Relaxed structures from a DFT study of a free-standing (112) film of 5 cation layers cut from tetragonal (P42/nmc) Hf0.5Zr0.5O2; indexed on a 3.6 × 3.6 × 5.2 Å cell, Hf and Zr in alternate planes, bare

They can include metastable forms, forms that only their symmetry keeps from distorting, and reference structures, such as a clean host or a free molecule. Many lattices were held, and may come from another functional. Learned potentials proposed many of the starting structures, and made any amorphous part.

A film (5 Hf, 20 O and 5 Zr atoms), relaxed in r2SCAN+rVV10:
30
Lattice="5.0625 0 0 0 7.2434 0 0 0 22.5" pbc="T T F"
O 1.87 2.255 7.011
O 4.222 5.357 7.325
O 1.798 5.938 7.723
Zr 2.681 0.655 7.784
Hf 2.843 3.96 7.82
O 4.123 2.261 7.891
Zr 0.207 5.806 8.986
O 1.389 3.79 9.318
O 3.946 0.17 9.447
O 1.414 0.738 9.38
O 3.921 4.236 9.62
Hf 5.019 2.244 9.676
O 3.43 2.181 10.904
O 1.046 5.834 10.972
Hf 2.476 0.42 11.251
Zr 2.464 4.042 11.25
O 1.047 2.249 11.53
O 3.43 5.903 11.598
Hf 5.019 5.839 12.825
O 3.92 3.847 12.881
O 1.413 0.102 13.121
O 3.947 0.67 13.056
O 1.39 4.293 13.183
Zr 0.209 2.278 13.516
O 4.123 5.823 14.611
Zr 2.68 0.18 14.717
Hf 2.843 4.121 14.682
O 1.803 2.145 14.778
O 4.228 2.731 15.177
O 1.868 5.824 15.489

A film (5 Hf, 20 O and 5 Zr atoms), relaxed in r2SCAN+rVV10:
30
Lattice="5.0625 0 0 0 7.2434 0 0 0 22.7" pbc="T T F"
O 1.918 5.862 7.005
O 4.374 2.975 7.231
O 1.93 2.11 7.728
Zr 2.813 0.194 7.775
Hf 2.889 4.169 7.781
O 4.185 5.757 7.888
Hf 0.285 2.456 8.887
O 4.392 0.703 9.067
O 1.418 4.267 9.259
O 1.867 7.134 9.505
Zr 0.157 5.96 9.573
O 3.902 3.857 9.699
O 1.337 2.131 10.755
O 3.946 6.246 11.12
Zr 2.435 3.748 11.218
Hf 2.469 0.452 11.475
O 1.346 5.578 11.508
O 3.604 2.088 11.838
Hf 4.965 5.739 12.943
O 1.052 0.472 12.969
O 3.399 4.412 13.123
O 0.888 3.618 13.237
O 3.57 0.046 13.426
Zr 4.719 1.989 13.675
Hf 2.275 4.177 14.749
O 0.844 5.753 14.693
Zr 2.125 0.167 14.922
O 3.111 2.299 14.916
O 0.642 1.451 15.346
O 3.062 5.717 15.695

A film (5 Hf, 20 O and 5 Zr atoms), relaxed in r2SCAN+rVV10:
30
Lattice="5.0625 0 0 0 7.2434 0 0 0 22.7" pbc="T T F"
O 1.983 2.167 6.976
O 4.4 5.088 7.274
O 1.961 5.926 7.741
Zr 2.81 0.608 7.843
Hf 2.922 3.844 7.781
O 4.214 2.25 7.942
Zr 0.321 5.618 8.924
O 4.313 0.09 9.239
O 1.451 3.722 9.242
O 1.773 0.875 9.547
Hf 0.116 2.101 9.676
O 3.957 4.144 9.704
O 1.397 5.825 10.805
O 3.8 1.883 11.156
Zr 2.515 4.199 11.193
Hf 2.502 0.259 11.505
O 1.19 2.566 11.526
O 3.648 5.894 11.902
O 1.063 0.304 12.975
Zr 4.901 2.35 13.036
O 3.224 3.566 13.146
O 3.562 0.719 13.449
O 0.705 4.416 13.472
Hf 4.711 6.121 13.754
O 0.831 2.242 14.754
Hf 2.221 3.873 14.82
O 3.088 5.738 14.945
Zr 2.122 0.63 14.969
O 0.612 6.668 15.426
O 3.063 2.332 15.724
